Relaxed structures from a DFT study of these cases:
- WF6 adsorbed on a full inhibitor layer of acetic acid (bound by AcOH + NH2* → C2H3O2* + NH3; 4.3 per nm²) on amorphous Si3N4 with 4.3 NH2 and 4.3 NH per nm²
- the reaction WF6 → WF5* + F* at a full inhibitor layer of acetic acid (bound by AcOH + NH2* → C2H3O2* + NH3; 4.3 per nm²) on amorphous Si3N4 with 4.3 NH2 and 4.3 NH per nm²
- the reaction N-H* + WF6 → N-WF5* + HF at a full inhibitor layer of acetic acid (bound by AcOH + NH2* → C2H3O2* + NH3; 4.3 per nm²) on amorphous Si3N4 with 4.3 NH2 and 4.3 NH per nm²
- the reaction [C2H3O2]* + WF6 → F* + [C2H3O2]WF5 at a full inhibitor layer of acetic acid (bound by AcOH + NH2* → C2H3O2* + NH3; 4.3 per nm²) on amorphous Si3N4 with 4.3 NH2 and 4.3 NH per nm²
- WF6 adsorbed on a full inhibitor layer of acetic acid (bound by AcOH + NH2* → C2H3O2* + NH3; 4.3 per nm²), less one molecule per cell, on amorphous Si3N4 with 4.3 NH2 and 4.3 NH per nm²
- the reaction WF6 → WF5* + F* at a full inhibitor layer of acetic acid (bound by AcOH + NH2* → C2H3O2* + NH3; 4.3 per nm²), less one molecule per cell, on amorphous Si3N4 with 4.3 NH2 and 4.3 NH per nm²
- the reaction N-H* + WF6 → N-WF5* + HF at a full inhibitor layer of acetic acid (bound by AcOH + NH2* → C2H3O2* + NH3; 4.3 per nm²), less one molecule per cell, on amorphous Si3N4 with 4.3 NH2 and 4.3 NH per nm²
- the reaction [C2H3O2]* + WF6 → F* + [C2H3O2]WF5 at a full inhibitor layer of acetic acid (bound by AcOH + NH2* → C2H3O2* + NH3; 4.3 per nm²), less one molecule per cell, on amorphous Si3N4 with 4.3 NH2 and 4.3 NH per nm²

They can include metastable forms and reference structures, such as a clean host or a free molecule. Learned potentials proposed many of the starting structures, and made any amorphous part.

A slab (C8F6H32N42O8Si31W), relaxed in r2SCAN+rVV10 with the first 39 atoms held:
128
Lattice="10.7284 0 0 0.5929 10.8538 0 0 0 25" pbc="T T F"
H 2.188 4.547 6
H 5.754 2.33 6.18
H 10.494 4.261 6.169
H 3.997 7.335 6.398
H 6.981 8.052 6.418
H 3.483 2.948 6.589
H 6.258 10.457 6.727
H 5.228 4.859 6.786
Si 1.007 4.577 6.898
H 1.956 8.568 7.009
H 10.335 1.802 7.179
N 3.734 6.919 7.282
Si 5.192 1.868 7.478
N 3.711 2.662 7.536
N 8.811 6.255 7.483
H 2.967 10.382 7.474
N 5.474 0.144 7.553
H 8.732 0.884 7.606
H 11.187 8.916 7.608
N 0.959 6.191 7.706
Si 7.428 7.49 7.714
N 8.138 0.096 7.828
Si 4.791 5.75 7.882
Si 2.231 7.385 7.867
N 10.335 8.554 8.019
N 1.193 3.546 8.275
Si 10.277 6.88 8.401
N 3.258 10.443 8.433
Si 10.619 2.415 8.501
N 6.178 6.616 8.522
Si 6.697 0.455 8.707
N 6.376 2.136 8.839
Si 2.889 3.427 8.774
Si 9.291 9.658 8.783
Si 8.696 4.95 8.914
N 7.897 8.588 8.904
N 9.094 3.269 8.985
N 3.942 4.813 9.137
N 2.371 7.853 9.543
Si 2.257 0.805 9.608
N 0.542 1.133 9.567
Si 3.463 9.266 9.648
Si 7.493 3.034 9.828
N 9.798 5.959 9.781
N 7.271 4.74 9.881
N 3.097 2.259 9.984
N 4.968 8.658 10.02
Si 6.635 8.921 10.037
Si 6.424 6.197 10.212
N 7.12 10.533 10.342
N 9.678 10.476 10.325
Si 3.923 5.094 10.824
N 3.378 10.584 10.841
Si 10.553 0.225 10.919
Si 1.946 7.082 11.097
N 7.037 7.59 11.083
N 5.008 6.288 11.219
N 2.288 5.35 11.252
N 7.766 2.463 11.447
Si 10.018 5.763 11.446
Si 8.437 10.325 11.514
Si 3.67 2.457 11.603
N 4.651 3.801 11.631
Si 4.683 7.925 11.621
N 11.087 7.077 11.723
N 1.009 9.702 11.747
N 10.509 4.123 11.806
N 3.025 7.97 12.135
N 4.747 1.26 12.19
N 10.466 1.372 12.24
Si 4.402 10.697 12.227
Si 9.406 2.789 12.284
Si 1.433 4.254 12.297
N 8.946 8.861 12.369
Si 6.455 1.749 12.502
N 2.207 2.714 12.515
N 8.693 6.007 12.491
Si 7.928 7.502 12.509
Si 10.629 8.575 12.459
H 4.892 4.104 12.573
N 5.273 9.267 12.566
N 7.39 0.391 12.89
Si 2.175 9.239 13.046
Si 1.236 1.455 13.149
H 8.575 5.324 13.235
N 2.345 0.008 13.427
H 5.592 9.135 13.514
O 6.187 2.814 13.767
O 1.312 4.925 13.849
H 7.902 10.751 13.768
N 9.016 3.249 13.891
O 6.978 7.539 13.904
N 0.788 8.72 13.932
O 3.518 5.242 14.127
H 9.818 3.622 14.386
H 8.574 2.558 14.486
F 0.744 1.906 14.597
C 2.388 5.318 14.556
F 3.272 8.877 14.62
H 0.796 8.05 14.685
F 5.382 10.443 14.997
H 9.548 0.069 15.136
F 3.262 1.588 15.117
C 6.31 2.591 15.093
C 7.576 7.495 15.121
O 8.78 7.463 15.24
O 6.883 1.622 15.537
H 5.876 4.644 15.468
W 3.609 10.637 15.617
H 4.606 3.519 15.895
C 5.687 3.668 15.912
C 2.039 5.82 15.923
H 0.992 6.11 15.994
H 5.636 7.11 15.956
O 1.838 10.658 16.056
H 2.698 6.645 16.19
C 6.597 7.529 16.247
C 10.169 10.758 16.215
H 10.096 9.677 16.355
H 6.426 8.574 16.518
H 2.211 5.006 16.634
C 0.138 0.388 16.748
H 8.757 0.419 16.707
F 4.014 9.219 16.774
H 6.046 3.609 16.935
H 7.013 7.018 17.112
F 3.464 0.656 17.196
O 0.376 1.144 17.625

A slab (C6FH29N42O6Si31), relaxed in r2SCAN+rVV10 with the first 39 atoms held:
115
Lattice="10.7284 0 0 0.5929 10.8538 0 0 0 25" pbc="T T F"
H 2.188 4.547 6
H 5.754 2.33 6.18
H 10.494 4.261 6.169
H 3.997 7.335 6.398
H 6.981 8.052 6.418
H 3.483 2.948 6.589
H 6.258 10.457 6.727
H 5.228 4.859 6.786
Si 1.007 4.577 6.898
H 1.956 8.568 7.009
H 10.335 1.802 7.179
N 3.734 6.919 7.282
Si 5.192 1.868 7.478
N 3.711 2.662 7.536
N 8.811 6.255 7.483
H 2.967 10.382 7.474
N 5.474 0.144 7.553
H 8.732 0.884 7.606
H 11.187 8.916 7.608
N 0.959 6.191 7.706
Si 7.428 7.49 7.714
N 8.138 0.096 7.828
Si 4.791 5.75 7.882
Si 2.231 7.385 7.867
N 10.335 8.554 8.019
N 1.193 3.546 8.275
Si 10.277 6.88 8.401
N 3.258 10.443 8.433
Si 10.619 2.415 8.501
N 6.178 6.616 8.522
Si 6.697 0.455 8.707
N 6.376 2.136 8.839
Si 2.889 3.427 8.774
Si 9.291 9.658 8.783
Si 8.696 4.95 8.914
N 7.897 8.588 8.904
N 9.094 3.269 8.985
N 3.942 4.813 9.137
N 2.371 7.853 9.543
Si 2.259 0.796 9.614
N 0.539 1.138 9.561
Si 3.479 9.263 9.637
Si 7.495 3.033 9.833
N 9.802 5.959 9.784
N 7.27 4.74 9.883
N 3.081 2.265 9.994
N 4.976 8.645 10.032
Si 6.637 8.918 10.036
Si 6.42 6.199 10.213
N 7.106 10.529 10.344
N 9.646 10.514 10.315
Si 3.932 5.094 10.828
N 3.406 10.563 10.811
Si 10.525 0.26 10.9
Si 1.959 7.077 11.11
N 7.043 7.586 11.079
N 5.008 6.293 11.235
N 2.303 5.346 11.281
Si 10.029 5.747 11.447
N 7.766 2.462 11.457
Si 8.43 10.317 11.512
Si 3.666 2.455 11.611
N 4.657 3.798 11.636
Si 4.696 7.942 11.641
N 0.953 9.676 11.625
N 11.102 7.054 11.75
N 10.524 4.106 11.801
N 4.742 1.258 12.184
N 3.028 7.998 12.151
N 10.485 1.363 12.264
Si 9.421 2.774 12.298
Si 1.441 4.23 12.309
Si 4.364 10.707 12.263
Si 10.63 8.564 12.447
N 8.948 8.843 12.376
Si 6.445 1.719 12.481
N 8.703 5.992 12.492
Si 7.929 7.48 12.503
N 2.224 2.703 12.561
H 4.906 4.109 12.572
N 5.266 9.283 12.613
N 7.397 0.378 12.889
Si 2.127 9.363 12.859
Si 1.276 1.396 13.197
H 8.613 5.315 13.248
N 2.926 10.842 13.32
H 5.535 9.148 13.578
H 7.842 10.693 13.73
O 6.259 2.751 13.808
N 9.033 3.281 13.892
O 1.292 4.899 13.866
O 6.928 7.5 13.856
N 0.854 8.8 13.885
O 3.482 5.198 14.267
H 9.851 3.535 14.433
H 8.435 2.694 14.454
C 2.326 5.244 14.637
F 0.844 1.807 14.675
H 0.921 8.15 14.653
C 5.823 2.255 14.989
C 7.336 7.206 15.112
O 5.631 1.075 15.172
O 8.491 7.004 15.395
H 4.908 4.051 15.641
H 5.379 6.563 15.656
C 5.644 3.332 16.009
C 1.898 5.653 16.014
H 0.918 6.129 16.002
H 6.584 3.874 16.132
C 6.18 7.184 16.064
H 5.784 8.199 16.163
H 2.648 6.295 16.47
H 1.809 4.744 16.617
H 5.326 2.902 16.955
H 6.499 6.825 17.038

A molecule (C2F5H3O2W), relaxed in r2SCAN+rVV10:
13
C2F5H3O2W
C -1.981 -0.355 -0.086
C -1.242 0.177 1.092
O 0.105 0.419 0.788
O -1.641 0.405 2.185
H -1.539 -1.305 -0.393
H -1.878 0.331 -0.928
H -3.027 -0.491 0.173
W 1.611 0.192 -0.26
F 3.01 -0.119 -1.424
F 0.653 0.77 -1.742
F 1.08 -1.558 -0.581
F 2.194 1.915 0.03
F 2.655 -0.382 1.146
